Relaxed structures: C2/c Li3TaO4(001) on R3m GeTe(11-20)

3 cells of Li3TaO4(001) on 4 of GeTe(11-20), with [110] along [2-201]; the film is strained by +1.5% and −4.5% in the plane and +1.7% along its normal. The learned potential PET-MAD placed the film on the substrate, for up to three pairs of terminations. DFT then relaxed up to 6 Å on each side of the interface, with the rest of the substrate held and the rest of the film rigid, and the same atoms of each slab alone.

The interface (44 Ge, 90 Li, 120 O, 30 Ta and 44 Te atoms), relaxed in r2SCAN+rVV10:
328
Lattice="0.281 6.0019 0 -17.278 0 0 0 0 57.6" pbc="T T F"
Te -13.173 2.761 7.128
Te -8.854 2.761 7.128
Te -4.534 2.761 7.128
Te -0.215 2.761 7.128
Ge -13.258 0.068 7.398
Ge -8.939 0.068 7.398
Ge -4.619 0.068 7.398
Ge -0.3 0.068 7.398
Ge -15.198 2.937 9.009
Ge -10.879 2.937 9.009
Ge -6.559 2.937 9.009
Ge -2.24 2.937 9.009
Te -15.194 5.783 9.202
Te -10.875 5.783 9.202
Te -6.555 5.783 9.202
Te -2.236 5.783 9.202
Te -13.136 2.795 11.395
Te -8.817 2.795 11.395
Te -4.497 2.795 11.395
Te -0.178 2.795 11.395
Ge -13.045 0.078 11.474
Ge -8.726 0.078 11.474
Ge -4.406 0.078 11.474
Ge -0.087 0.078 11.474
Ge -14.996 2.988 13.459
Ge -10.677 2.988 13.459
Ge -6.358 2.988 13.459
Ge -2.038 2.988 13.459
Te -15.145 5.795 13.459
Te -10.825 5.795 13.459
Te -6.506 5.795 13.459
Te -2.186 5.795 13.459
Te -13.126 2.794 15.547
Te -8.806 2.794 15.547
Te -4.487 2.794 15.547
Te -0.167 2.794 15.547
Ge -12.696 5.989 15.547
Ge -8.377 5.989 15.547
Ge -4.057 5.989 15.547
Ge 0.262 5.989 15.547
Ge -14.996 2.988 17.635
Ge -10.677 2.988 17.635
Ge -6.358 2.988 17.635
Ge -2.038 2.988 17.635
Te -15.145 5.795 17.635
Te -10.825 5.795 17.635
Te -6.506 5.795 17.635
Te -2.186 5.795 17.635
Te -13.126 2.794 19.723
Te -8.806 2.794 19.723
Te -4.487 2.794 19.723
Te -0.167 2.794 19.723
Ge -12.696 5.989 19.723
Ge -8.377 5.989 19.723
Ge -4.057 5.989 19.723
Ge 0.262 5.989 19.723
Ge -14.996 2.988 21.812
Ge -10.677 2.988 21.812
Ge -6.358 2.988 21.812
Ge -2.038 2.988 21.812
Te -15.145 5.795 21.812
Te -10.825 5.795 21.812
Te -6.506 5.795 21.812
Te -2.186 5.795 21.812
Ge -8.785 0.061 23.74
Ge -4.099 5.989 23.812
Te -13.119 2.769 23.852
Te -8.812 2.797 23.88
Te -4.516 2.819 23.948
Te -0.184 2.807 23.874
Ge -13.18 0.018 23.99
Ge -16.965 5.976 23.974
Ge -2.112 2.964 25.957
Ge -15.071 3.075 25.976
Te -2.324 5.814 25.991
Te -15.143 5.852 26.027
Te -6.556 5.877 26.05
Ge -10.865 2.945 26.069
Ge -6.467 3.044 26.054
Te -10.822 5.739 26.247
Ge -4.599 0.094 27.832
Ge -8.883 0.056 27.911
Te -0.046 2.625 27.932
Te -13.174 2.687 27.886
Te -4.496 2.824 28.004
Te -9.009 2.765 28.073
Ge -0.324 5.11 28.628
Ge -12.496 5.145 28.659
O -11.499 4.537 30.164
O -0.078 4.722 30.498
Li -13.325 3.145 30.793
Li -1.899 3.073 30.839
Li -10.522 0.168 30.921
Li -13.394 0.634 30.921
O -14.888 1.848 30.902
Ta -10.372 3.023 30.937
Li -7.487 3.193 30.87
O -5.943 4.592 30.883
Li -4.843 0.157 30.996
Li -7.481 0.282 30.968
Li -1.908 0.48 31.023
O -9.059 1.703 31.02
O -11.819 1.823 30.974
O -3.321 1.79 30.962
Ta -16.272 3.092 31.049
Ta -4.778 3.075 31.017
Li -16.344 0.256 31.052
O -6.106 1.765 31.059
O -0.361 1.839 31.143
O -14.743 4.63 31.088
O -8.967 4.601 31.125
O -3.192 4.601 31.104
O -13.431 0.144 32.927
O -10.4 3.332 32.865
O -16.122 3.363 32.937
O -7.707 0.091 33.044
O -1.934 0.1 33.016
Li -12.016 1.716 33.035
Li -8.901 1.698 33.028
Li -3.205 1.726 33.015
O -4.56 3.291 32.97
Ta -2.934 4.713 33.024
Ta -14.423 4.778 33.002
Li -6.334 1.647 33.078
Li -0.626 1.655 33.108
Li -14.656 1.768 33.077
O -13.293 3.284 33.109
Ta -8.689 4.716 33.05
Li -5.953 4.716 33.09
O -10.534 0.121 33.217
O -4.754 0.123 33.211
O -16.266 0.151 33.202
O -7.569 3.229 33.167
O -1.753 3.268 33.169
Li -11.722 4.71 33.309
Li -0.245 4.721 33.331
O -14.688 4.78 35.018
O -11.899 1.672 35.133
O -6.14 1.655 35.136
O -0.374 1.666 35.142
Li -16.14 3.227 35.106
Li -10.376 3.209 35.133
Li -4.649 3.213 35.064
O -8.986 4.74 35.053
O -3.185 4.757 35.052
Li -7.622 0.306 35.212
Li -1.896 0.303 35.224
Ta -16.272 0.41 35.204
Ta -10.518 0.405 35.199
Ta -4.759 0.39 35.198
O -9.106 1.638 35.212
O -3.345 1.632 35.219
O -14.856 1.656 35.201
Li -13.334 3.039 35.16
Li -7.567 3.004 35.172
Li -1.865 3 35.175
Li -13.391 0.336 35.274
O -11.727 4.832 35.295
O -5.953 4.828 35.298
O -0.168 4.838 35.295
O -16.376 0.101 37.158
O -10.616 0.101 37.158
O -4.857 0.101 37.158
O -13.206 3.288 37.228
O -7.447 3.288 37.228
O -1.687 3.288 37.228
Ta -11.795 4.53 37.244
Ta -6.035 4.53 37.244
Ta -0.276 4.53 37.244
Li -14.675 4.624 37.21
Li -8.915 4.624 37.21
Li -3.156 4.624 37.21
Li -14.732 1.939 37.275
Li -8.973 1.939 37.275
Li -3.214 1.939 37.275
O -16.184 3.259 37.308
O -10.425 3.259 37.308
O -4.665 3.259 37.308
O -13.372 0.17 37.398
O -7.613 0.17 37.398
O -1.854 0.17 37.398
Li -11.925 1.719 37.388
Li -6.166 1.719 37.388
Li -0.407 1.719 37.388
Li -16.342 0.199 39.234
Li -10.582 0.199 39.234
Li -4.823 0.199 39.234
O -11.796 4.798 39.239
O -6.036 4.798 39.239
O -0.277 4.798 39.239
O -14.773 1.686 39.308
O -9.013 1.686 39.308
O -3.254 1.686 39.308
Ta -13.629 0.211 39.39
Ta -7.869 0.211 39.39
Ta -2.11 0.211 39.39
Li -13.385 3.202 39.425
Li -7.626 3.202 39.425
Li -1.867 3.202 39.425
Li -15.963 3.271 39.359
Li -10.204 3.271 39.359
Li -4.445 3.271 39.359
O -14.589 4.803 39.419
O -8.829 4.803 39.419
O -3.07 4.803 39.419
O -12.014 1.632 39.468
O -6.255 1.632 39.468
O -0.496 1.632 39.468
O -13.323 0.306 41.348
O -7.564 0.306 41.348
O -1.804 0.306 41.348
Ta -11.708 1.725 41.426
Ta -5.949 1.725 41.426
Ta -0.19 1.725 41.426
O -16.229 3.136 41.399
O -10.47 3.136 41.399
O -4.71 3.136 41.399
Li -11.672 4.737 41.39
Li -5.912 4.737 41.39
Li -0.153 4.737 41.39
O -16.325 0.25 41.509
O -10.566 0.25 41.509
O -4.806 0.25 41.509
Li -14.852 4.669 41.458
Li -9.093 4.669 41.458
Li -3.334 4.669 41.458
Li -14.755 1.735 41.583
Li -8.995 1.735 41.583
Li -3.236 1.735 41.583
O -13.262 3.139 41.579
O -7.502 3.139 41.579
O -1.743 3.139 41.579
Li -13.413 0.216 43.429
Li -7.654 0.216 43.429
Li -1.894 0.216 43.429
O -11.965 1.769 43.42
O -6.206 1.769 43.42
O -0.447 1.769 43.42
O -14.631 4.68 43.507
O -8.872 4.68 43.507
O -3.112 4.68 43.507
Li -16.083 5.998 43.542
Li -10.324 5.998 43.542
Li -4.565 5.998 43.542
Li -16.142 3.314 43.61
Li -10.383 3.314 43.61
Li -4.624 3.314 43.61
Ta -13.261 3.408 43.572
Ta -7.502 3.408 43.572
Ta -1.742 3.408 43.572
O -11.852 4.652 43.59
O -6.093 4.652 43.59
O -0.334 4.652 43.59
O -14.725 1.835 43.66
O -8.966 1.835 43.66
O -3.207 1.835 43.66
Li -11.935 1.613 45.547
Li -6.176 1.613 45.547
Li -0.416 1.613 45.547
O -13.342 3.11 45.519
O -7.583 3.11 45.519
O -1.824 3.11 45.519
O -16.236 0.28 45.603
O -10.477 0.28 45.603
O -4.717 0.28 45.603
Ta -14.821 1.533 45.615
Ta -9.061 1.533 45.615
Ta -3.302 1.533 45.615
O -13.434 0.273 45.681
O -7.675 0.273 45.681
O -1.916 0.273 45.681
Li -14.694 4.709 45.704
Li -8.935 4.709 45.704
Li -3.176 4.709 45.704
Li -11.738 4.866 45.657
Li -5.979 4.866 45.657
Li -0.22 4.866 45.657
O -16.114 3.158 45.781
O -10.355 3.158 45.781
O -4.595 3.158 45.781
Li -13.314 3.248 47.52
Li -7.554 3.248 47.52
Li -1.795 3.248 47.52
Li -16.495 0.105 47.589
Li -10.736 0.105 47.589
Li -4.976 0.105 47.589
O -14.774 1.828 47.58
O -9.015 1.828 47.58
O -3.256 1.828 47.58
O -11.777 4.615 47.689
O -6.018 4.615 47.689
O -0.259 4.615 47.689
Li -13.248 0.323 47.779
Li -7.489 0.323 47.779
Li -1.73 0.323 47.779
Ta -16.366 3.143 47.838
Ta -10.607 3.143 47.838
Ta -4.848 3.143 47.838
O -11.851 1.744 47.859
O -6.092 1.744 47.859
O -0.332 1.744 47.859
O -14.746 4.672 47.884
O -8.986 4.672 47.884
O -3.227 4.672 47.884
O -16.047 3.203 49.725
O -10.288 3.203 49.725
O -4.529 3.203 49.725
O -13.52 0.283 49.81
O -7.761 0.283 49.81
O -2.002 0.283 49.81
Ta -14.528 4.929 49.785
Ta -8.769 4.929 49.785
Ta -3.01 4.929 49.785
Li -11.824 1.284 49.93
Li -6.065 1.284 49.93
Li -0.306 1.284 49.93
Li -14.536 1.967 50.119
Li -8.776 1.967 50.119
Li -3.017 1.967 50.119
Li -11.734 4.562 50.271
Li -5.975 4.562 50.271
Li -0.215 4.562 50.271
O -16.018 5.89 50.394
O -10.259 5.89 50.394
O -4.499 5.89 50.394
O -13.449 3.551 50.453
O -7.689 3.551 50.453
O -1.93 3.551 50.453

The strained slab of C2/c Li3TaO4(001) alone (90 Li, 120 O and 30 Ta atoms), relaxed in r2SCAN+rVV10:
240
Lattice="0.281 6.0019 0 -17.278 0 0 0 0 33.6" pbc="T T F"
O -11.619 4.404 6.718
O -5.861 4.41 6.728
O -0.104 4.412 6.732
O -14.802 2.112 6.791
O -9.043 2.107 6.793
O -3.285 2.102 6.802
Li -13.361 3.467 6.847
Li -1.836 3.447 6.87
Li -7.596 3.455 6.859
Li -16.302 5.995 7.037
Li -10.543 5.989 7.025
Li -4.781 5.995 7.036
Li -13.529 0.725 7.27
Li -7.769 0.715 7.268
Li -2.008 0.709 7.269
O -11.805 1.67 7.394
O -6.05 1.677 7.396
O -0.289 1.677 7.396
Ta -16.297 3.048 7.417
Ta -10.539 3.043 7.413
Ta -4.78 3.046 7.418
O -14.788 4.775 7.482
O -9.029 4.772 7.481
O -3.269 4.769 7.483
O -16.081 3.296 9.32
O -10.325 3.295 9.318
O -4.566 3.296 9.322
O -13.502 0.233 9.351
O -7.744 0.231 9.35
O -1.983 0.23 9.351
Li -12.08 1.64 9.43
Li -6.326 1.642 9.431
Li -0.565 1.64 9.431
Ta -14.462 4.834 9.366
Ta -8.705 4.832 9.365
Ta -2.944 4.831 9.367
O -13.291 3.365 9.53
O -7.534 3.364 9.529
O -1.774 3.362 9.529
O -16.337 0.136 9.641
O -10.579 0.135 9.642
O -4.818 0.136 9.641
Li -14.616 1.877 9.64
Li -8.86 1.874 9.636
Li -3.101 1.872 9.633
Li -11.753 4.714 9.706
Li -5.996 4.716 9.704
Li -0.235 4.715 9.704
O -14.709 4.819 11.43
O -8.951 4.818 11.43
O -3.192 4.818 11.43
O -11.913 1.697 11.543
O -6.154 1.697 11.543
O -0.394 1.697 11.543
Li -16.133 3.262 11.511
Li -10.373 3.262 11.512
Li -4.616 3.261 11.509
Ta -16.287 0.435 11.608
Ta -10.527 0.435 11.608
Ta -4.768 0.435 11.608
O -14.873 1.69 11.612
O -9.113 1.689 11.611
O -3.354 1.689 11.611
Li -13.326 3.11 11.564
Li -7.568 3.11 11.563
Li -1.81 3.107 11.564
Li -13.415 0.354 11.673
Li -7.656 0.353 11.673
Li -1.896 0.353 11.673
O -11.726 4.858 11.702
O -5.967 4.859 11.702
O -0.207 4.859 11.702
O -16.385 0.133 13.564
O -10.626 0.133 13.564
O -4.866 0.133 13.564
O -13.215 3.319 13.635
O -7.456 3.319 13.635
O -1.697 3.319 13.635
Li -14.684 4.655 13.617
Li -8.925 4.655 13.617
Li -3.165 4.655 13.617
Li -14.742 1.971 13.682
Li -8.982 1.971 13.682
Li -3.223 1.971 13.682
O -16.193 3.291 13.714
O -10.434 3.291 13.714
O -4.675 3.291 13.714
Ta -11.804 4.562 13.65
Ta -6.045 4.562 13.65
Ta -0.285 4.562 13.65
O -13.382 0.201 13.804
O -7.622 0.201 13.804
O -1.863 0.201 13.804
Li -11.935 1.75 13.794
Li -6.175 1.75 13.794
Li -0.416 1.75 13.794
Li -16.351 0.231 15.64
Li -10.592 0.231 15.64
Li -4.832 0.231 15.64
O -11.805 4.83 15.645
O -6.045 4.83 15.645
O -0.286 4.83 15.645
O -14.782 1.717 15.714
O -9.023 1.717 15.714
O -3.263 1.717 15.714
Ta -13.638 0.243 15.796
Ta -7.878 0.243 15.796
Ta -2.119 0.243 15.796
Li -13.394 3.234 15.831
Li -7.635 3.234 15.831
Li -1.876 3.234 15.831
Li -15.973 3.302 15.766
Li -10.213 3.302 15.766
Li -4.454 3.302 15.766
O -14.598 4.835 15.825
O -8.838 4.835 15.825
O -3.079 4.835 15.825
O -12.024 1.663 15.874
O -6.264 1.663 15.874
O -0.505 1.663 15.874
O -13.332 0.337 17.754
O -7.573 0.337 17.754
O -1.814 0.337 17.754
Ta -11.718 1.757 17.833
Ta -5.958 1.757 17.833
Ta -0.199 1.757 17.833
O -16.238 3.168 17.805
O -10.479 3.168 17.805
O -4.72 3.168 17.805
Li -11.681 4.768 17.797
Li -5.921 4.768 17.797
Li -0.162 4.768 17.797
O -16.334 0.282 17.915
O -10.575 0.282 17.915
O -4.816 0.282 17.915
Li -14.862 4.701 17.864
Li -9.102 4.701 17.864
Li -3.343 4.701 17.864
Li -14.764 1.767 17.989
Li -9.005 1.767 17.989
Li -3.245 1.767 17.989
O -13.271 3.171 17.985
O -7.512 3.171 17.985
O -1.752 3.171 17.985
Li -13.422 0.248 19.835
Li -7.663 0.248 19.835
Li -1.904 0.248 19.835
O -11.975 1.8 19.826
O -6.215 1.8 19.826
O -0.456 1.8 19.826
Li -16.374 0.028 19.948
Li -10.614 0.028 19.948
Li -4.855 0.028 19.948
O -14.64 4.712 19.913
O -8.881 4.712 19.913
O -3.122 4.712 19.913
Li -16.152 3.346 20.016
Li -10.393 3.346 20.016
Li -4.633 3.346 20.016
Ta -13.27 3.439 19.978
Ta -7.511 3.439 19.978
Ta -1.752 3.439 19.978
O -11.862 4.683 19.996
O -6.102 4.683 19.996
O -0.343 4.683 19.996
O -14.735 1.866 20.066
O -8.975 1.866 20.066
O -3.216 1.866 20.066
O -13.352 3.142 21.925
O -7.592 3.142 21.925
O -1.833 3.142 21.925
O -16.245 0.312 22.009
O -10.486 0.312 22.009
O -4.726 0.312 22.009
Ta -14.83 1.565 22.021
Li -11.944 1.645 21.953
Ta -9.071 1.565 22.021
Li -6.185 1.645 21.953
Ta -3.311 1.565 22.021
Li -0.425 1.645 21.953
O -13.444 0.305 22.087
O -7.684 0.305 22.087
O -1.925 0.305 22.087
Li -14.704 4.74 22.111
Li -8.944 4.74 22.111
Li -3.185 4.74 22.111
Li -11.748 4.897 22.063
Li -5.988 4.897 22.063
Li -0.229 4.897 22.063
O -16.123 3.19 22.187
O -10.364 3.19 22.187
O -4.605 3.19 22.187
Li -13.323 3.28 23.926
Li -7.564 3.28 23.926
Li -1.804 3.28 23.926
Li -16.504 0.137 23.995
Li -10.745 0.137 23.995
Li -4.986 0.137 23.995
O -14.784 1.86 23.986
O -9.024 1.86 23.986
O -3.265 1.86 23.986
O -11.787 4.647 24.095
O -6.027 4.647 24.095
O -0.268 4.647 24.095
Li -13.258 0.355 24.185
Li -7.498 0.355 24.185
Li -1.739 0.355 24.185
Ta -16.376 3.175 24.244
Ta -10.616 3.175 24.244
Ta -4.857 3.175 24.244
O -11.86 1.775 24.265
O -6.101 1.775 24.265
O -0.342 1.775 24.265
O -14.755 4.704 24.29
O -8.996 4.704 24.29
O -3.236 4.704 24.29
O -16.057 3.235 26.131
O -10.297 3.235 26.131
O -4.538 3.235 26.131
O -13.53 0.315 26.217
O -7.77 0.315 26.217
O -2.011 0.315 26.217
Ta -14.537 4.961 26.191
Ta -8.778 4.961 26.191
Ta -3.019 4.961 26.191
Li -11.834 1.315 26.336
Li -6.074 1.315 26.336
Li -0.315 1.315 26.336
Li -14.545 1.999 26.525
Li -8.786 1.999 26.525
Li -3.026 1.999 26.525
Li -11.743 4.594 26.677
Li -5.984 4.594 26.677
Li -0.225 4.594 26.677
O -16.027 5.921 26.8
O -10.268 5.921 26.8
O -4.509 5.921 26.8
O -13.458 3.582 26.86
O -7.699 3.582 26.86
O -1.939 3.582 26.86

The interface (44 Ge, 90 Li, 120 O, 30 Ta and 44 Te atoms), relaxed in r2SCAN+rVV10:
328
Lattice="0.281 6.0019 0 -17.278 0 0 0 0 57.6" pbc="T T F"
Te -13.173 2.761 7.014
Te -8.854 2.761 7.014
Te -4.534 2.761 7.014
Te -0.215 2.761 7.014
Ge -13.258 0.068 7.284
Ge -8.939 0.068 7.284
Ge -4.619 0.068 7.284
Ge -0.3 0.068 7.284
Ge -15.198 2.937 8.895
Ge -10.879 2.937 8.895
Ge -6.559 2.937 8.895
Ge -2.24 2.937 8.895
Te -15.194 5.783 9.088
Te -10.875 5.783 9.088
Te -6.555 5.783 9.088
Te -2.236 5.783 9.088
Te -13.136 2.795 11.281
Te -8.817 2.795 11.281
Te -4.497 2.795 11.281
Te -0.178 2.795 11.281
Ge -13.045 0.078 11.36
Ge -8.726 0.078 11.36
Ge -4.406 0.078 11.36
Ge -0.087 0.078 11.36
Ge -14.996 2.988 13.345
Ge -10.677 2.988 13.345
Ge -6.358 2.988 13.345
Ge -2.038 2.988 13.345
Te -15.145 5.795 13.345
Te -10.825 5.795 13.345
Te -6.506 5.795 13.345
Te -2.186 5.795 13.345
Te -13.126 2.794 15.433
Te -8.806 2.794 15.433
Te -4.487 2.794 15.433
Te -0.167 2.794 15.433
Ge -12.696 5.989 15.433
Ge -8.377 5.989 15.433
Ge -4.057 5.989 15.433
Ge 0.262 5.989 15.433
Ge -14.996 2.988 17.521
Ge -10.677 2.988 17.521
Ge -6.358 2.988 17.521
Ge -2.038 2.988 17.521
Te -15.145 5.795 17.521
Te -10.825 5.795 17.521
Te -6.506 5.795 17.521
Te -2.186 5.795 17.521
Te -13.126 2.794 19.61
Te -8.806 2.794 19.61
Te -4.487 2.794 19.61
Te -0.167 2.794 19.61
Ge -12.696 5.989 19.61
Ge -8.377 5.989 19.61
Ge -4.057 5.989 19.61
Ge 0.262 5.989 19.61
Ge -14.996 2.988 21.698
Ge -10.677 2.988 21.698
Ge -6.358 2.988 21.698
Ge -2.038 2.988 21.698
Te -15.145 5.795 21.698
Te -10.825 5.795 21.698
Te -6.506 5.795 21.698
Te -2.186 5.795 21.698
Ge -4.424 0.042 23.644
Ge -8.768 0.071 23.676
Te -13.105 2.789 23.732
Ge 0.214 5.98 23.727
Ge -12.996 0.084 23.758
Te -8.817 2.781 23.76
Te -4.514 2.762 23.816
Te -0.229 2.78 23.783
Te -15.284 5.751 25.843
Ge -15.152 2.92 25.909
Ge -2.136 2.901 25.938
Te -6.558 5.718 25.92
Ge -6.628 2.876 26.026
Te -2.279 5.73 25.951
Ge -10.943 3.077 26.061
Te -10.877 5.905 26.141
Ge -0.261 0.002 27.715
Ge -8.897 0.088 27.759
Te -13.231 3.128 27.808
Ge -4.385 5.952 27.769
Te -8.908 2.741 27.899
Te -0.078 2.67 27.881
Te -4.648 2.608 27.965
Ge -12.983 0.581 28.53
O -11.953 1.028 30.014
O -6.602 1.077 30.814
O -0.834 1.046 30.855
O -15.419 3.771 30.868
O -9.64 3.779 30.908
Li -13.951 4.996 30.892
Li -10.736 5.413 30.856
Li -7.692 5.562 30.893
Li -2.398 2.381 31.023
Ta -16.909 2.517 31.011
Li -14.006 2.504 31.02
Ta -10.99 2.52 30.983
Li -8.075 2.477 30.983
Ta -5.326 2.535 30.982
O -12.408 3.731 30.973
O -3.834 3.775 30.952
O -6.594 3.906 30.967
Li -2.33 5.152 30.968
Li -16.786 5.376 30.95
Li -5.108 5.42 30.951
O -15.339 0.993 31.103
O -3.873 0.954 31.137
O -0.891 3.874 31.071
O -9.575 0.964 31.152
O -16.725 2.35 32.942
O -11.062 2.262 32.872
O -5.239 2.363 32.934
Ta -15.371 0.684 33.04
Li -1.012 0.812 32.976
Li -6.732 0.873 33.001
Li -15.306 3.878 32.997
Li -9.427 3.912 32.982
Li -3.733 3.886 32.982
Li -12.334 4.059 33.046
O -13.732 5.404 33.004
Ta -9.608 0.665 33.099
Ta -3.874 0.7 33.086
Li -6.509 4.133 33.077
Li -0.816 4.125 33.099
O -7.97 5.412 33.055
O -2.243 5.422 33.07
O -16.536 5.484 33.102
O -10.782 5.456 33.083
O -5.039 5.494 33.127
O -13.918 2.256 33.189
O -8.22 2.275 33.199
O -2.432 2.264 33.205
Li -12.511 0.738 33.335
O -15.31 1.006 35.028
O -9.584 1.009 35.051
O -3.819 1.02 35.061
Li -16.761 2.452 35.121
Li -5.217 2.483 35.144
Ta -13.881 2.572 35.146
O -12.447 3.797 35.126
O -6.688 3.811 35.134
O -0.925 3.806 35.129
Li -10.982 2.476 35.201
Ta -8.098 2.575 35.153
Ta -2.348 2.572 35.151
O -15.245 3.844 35.193
O -9.49 3.833 35.204
O -3.724 3.841 35.21
Li -16.709 5.203 35.155
Li -10.931 5.154 35.178
Li -5.156 5.202 35.161
O -12.555 0.925 35.306
O -6.816 0.938 35.311
O -1.04 0.934 35.314
Li -13.765 5.373 35.302
Li -7.953 5.389 35.292
Li -2.218 5.39 35.27
Li -15.357 0.903 37.141
Li -9.598 0.903 37.141
Li -3.838 0.903 37.141
O -13.863 2.306 37.146
O -8.104 2.306 37.146
O -2.344 2.306 37.146
O -16.645 5.418 37.215
O -10.886 5.418 37.215
O -5.126 5.418 37.215
Ta -12.311 0.89 37.297
Ta -6.551 0.89 37.297
Ta -0.792 0.89 37.297
O -16.829 2.3 37.325
O -11.07 2.3 37.325
O -5.311 2.3 37.325
Li -15.454 3.833 37.266
Li -9.695 3.833 37.266
Li -3.936 3.833 37.266
Li -12.273 3.901 37.332
Li -6.514 3.901 37.332
Li -0.755 3.901 37.332
O -13.644 5.472 37.375
O -7.885 5.472 37.375
O -2.125 5.472 37.375
O -12.616 0.796 39.255
O -6.857 0.796 39.255
O -1.098 0.796 39.255
Li -13.987 2.367 39.297
Li -8.227 2.367 39.297
Li -2.468 2.367 39.297
O -15.189 3.967 39.306
O -9.429 3.967 39.306
O -3.67 3.967 39.306
Ta -13.95 5.378 39.333
Ta -8.191 5.378 39.333
Ta -2.431 5.378 39.333
O -15.374 0.851 39.415
O -9.614 0.851 39.415
O -3.855 0.851 39.415
Li -16.565 2.434 39.365
Li -10.806 2.434 39.365
Li -5.047 2.434 39.365
O -12.397 3.964 39.486
O -6.637 3.964 39.486
O -0.878 3.964 39.486
Li -16.663 5.368 39.489
Li -10.904 5.368 39.489
Li -5.145 5.368 39.489
Li -12.527 0.885 41.336
Li -6.767 0.885 41.336
Li -1.008 0.885 41.336
O -13.693 5.335 41.327
O -7.934 5.335 41.327
O -2.174 5.335 41.327
Li -15.334 1.106 41.449
Li -9.575 1.106 41.449
Li -3.816 1.106 41.449
O -16.787 2.424 41.413
O -11.027 2.424 41.413
O -5.268 2.424 41.413
O -13.806 2.452 41.497
O -8.047 2.452 41.497
O -2.287 2.452 41.497
Ta -12.397 3.696 41.479
Ta -6.638 3.696 41.479
Ta -0.879 3.696 41.479
Li -15.275 3.789 41.517
Li -9.516 3.789 41.517
Li -3.756 3.789 41.517
O -16.692 5.269 41.567
O -10.933 5.269 41.567
O -5.174 5.269 41.567
O -12.305 4.004 43.434
O -6.546 4.004 43.434
O -0.786 4.004 43.434
O -15.475 0.817 43.505
O -9.715 0.817 43.505
O -3.956 0.817 43.505
Li -13.725 5.483 43.487
Li -7.966 5.483 43.487
Li -2.207 5.483 43.487
Ta -16.605 5.577 43.52
Ta -10.846 5.577 43.52
Ta -5.086 5.577 43.52
O -12.497 0.846 43.584
O -6.737 0.846 43.584
O -0.978 0.846 43.584
Li -13.948 2.166 43.552
Li -8.189 2.166 43.552
Li -2.429 2.166 43.552
Li -16.755 2.386 43.664
Li -10.996 2.386 43.664
Li -5.237 2.386 43.664
O -15.308 3.935 43.674
O -9.549 3.935 43.674
O -3.79 3.935 43.674
Li -12.324 3.89 45.535
Li -6.565 3.89 45.535
Li -0.805 3.89 45.535
O -16.596 5.326 45.514
O -10.837 5.326 45.514
O -5.077 5.326 45.514
Li -15.293 0.911 45.632
Li -9.534 0.911 45.632
Li -3.775 0.911 45.632
O -13.874 2.422 45.586
O -8.114 2.422 45.586
O -2.355 2.422 45.586
Li -12.66 0.863 45.666
Li -6.9 0.863 45.666
Li -1.141 0.863 45.666
Ta -15.053 3.882 45.659
Ta -9.294 3.882 45.659
Ta -3.535 3.882 45.659
O -13.803 5.295 45.701
O -8.043 5.295 45.701
O -2.284 5.295 45.701
O -16.631 2.484 45.779
O -10.872 2.484 45.779
O -5.112 2.484 45.779
Li -16.736 5.459 47.52
Li -10.977 5.459 47.52
Li -5.217 5.459 47.52
Li -13.899 2.302 47.646
Li -8.14 2.302 47.646
Li -2.381 2.302 47.646
O -15.303 3.8 47.611
O -9.543 3.8 47.611
O -3.784 3.8 47.611
O -12.416 1.046 47.695
O -6.657 1.046 47.695
O -0.898 1.046 47.695
Ta -16.93 2.462 47.821
Ta -11.171 2.462 47.821
Ta -5.412 2.462 47.821
O -12.312 3.926 47.807
O -6.553 3.926 47.807
O -0.794 3.926 47.807
Li -13.587 5.353 47.76
Li -7.827 5.353 47.76
Li -2.068 5.353 47.76
O -15.385 0.916 47.942
O -9.626 0.916 47.942
O -3.866 0.916 47.942
O -16.674 2.471 49.736
O -10.914 2.471 49.736
O -5.155 2.471 49.736
Ta -15.268 0.624 49.859
Ta -9.509 0.624 49.859
Ta -3.749 0.624 49.859
Li -12.087 4.409 49.913
Li -6.328 4.409 49.913
Li -0.568 4.409 49.913
O -13.84 5.172 49.851
O -8.081 5.172 49.851
O -2.322 5.172 49.851
Li -15.019 3.604 50.187
Li -9.26 3.604 50.187
Li -3.501 3.604 50.187
Li -12.362 1.228 50.415
Li -6.602 1.228 50.415
Li -0.843 1.228 50.415
O -16.552 5.778 50.456
O -10.792 5.778 50.456
O -5.033 5.778 50.456
O -14.139 1.925 50.584
O -8.379 1.925 50.584
O -2.62 1.925 50.584
